Relaxed crystal structures

Pb7Bi (Fm-3m), relaxed in r2SCAN+rVV10:
{"group": "Fm-3m", "cell": {"a": 9.936}, "sites": [["Pb", "4a", 0, 0, 0], ["Pb", "24d", 0, 0.25, 0.25], ["Bi", "4b", 0.5, 0.5, 0.5]]}

SnGe2As3 (P-3m1), relaxed in r2SCAN+rVV10:
{"group": "P-3m1", "cell": {"a": 3.867, "c": 9.541}, "sites": [["Sn", "1a", 0, 0, 0], ["As", "2d", "1/3", "2/3", 0.1826], ["Ge", "2d", "1/3", "2/3", 0.6595], ["As", "1b", 0, 0, 0.5]]}

HgPb7 (Fm-3m), relaxed in r2SCAN+rVV10:
{"group": "Fm-3m", "cell": {"a": 9.809}, "sites": [["Hg", "4a", 0, 0, 0], ["Pb", "4b", 0.5, 0.5, 0.5], ["Pb", "24d", 0, 0.25, 0.25]]}

Hg8Pb (I4/mmm), relaxed in r2SCAN+rVV10:
{"group": "I4/mmm", "cell": {"a": 10.058, "c": 4.405}, "sites": [["Hg", "8h", 0.3285, 0.3285, 0], ["Hg", "8i", 0.3374, 0, 0], ["Pb", "2a", 0, 0, 0]]}
